Relaxed structures from a DFT study of the gas-phase protolysis TiCl4 + N2H4 → Ti(NH2NH)Cl3 + HCl

They can include metastable forms and fragments. Learned potentials proposed many of the starting structures.

A free molecule (3 Cl, 3 H, 2 N and 1 Ti atoms, singlet), relaxed in ωB97X-D3(BJ):
9
pbc="F F F"
Ti 0.093 0.015 1.004
Cl 0.146 -2.157 1.404
Cl 2.029 1.065 1.181
Cl -1.325 0.936 2.404
N -0.781 0.42 -0.554
H -1.506 0.811 -1.137
N 0.299 -0.254 -1.117
H 0.953 0.315 -1.643
H 0.091 -1.151 -1.541

The reactants' complex (4 Cl, 4 H, 2 N and 1 Ti atoms, singlet), relaxed in ωB97X-D3(BJ):
11
pbc="F F F"
Ti 0.42 -0.818 -0.655
Cl 0.746 -2.877 0.008
Cl 2.34 0.049 0.268
Cl -1.834 -1.037 -1.055
Cl 1.009 -0.537 -2.743
N -0.292 1.138 -0.006
H -1.2 1.474 -0.306
H 0.37 1.878 0.197
N -0.4 0.209 1.084
H 0.207 0.461 1.854
H -1.365 0.061 1.355

The products' complex (4 Cl, 4 H, 2 N and 1 Ti atoms, singlet), relaxed in ωB97X-D3(BJ):
11
pbc="F F F"
Ti 1.307 -0.211 0.318
Cl 1.759 -0.972 2.334
Cl 1.792 1.886 -0.102
Cl -1.815 1.644 -1.977
Cl 2.417 -1.492 -1.081
N -0.73 0.128 0.794
H -1.242 0.97 0.544
H -1.1 -0.348 1.609
N -0.405 -0.674 -0.313
H -0.915 -1.544 -0.407
H -1.068 0.612 -1.718
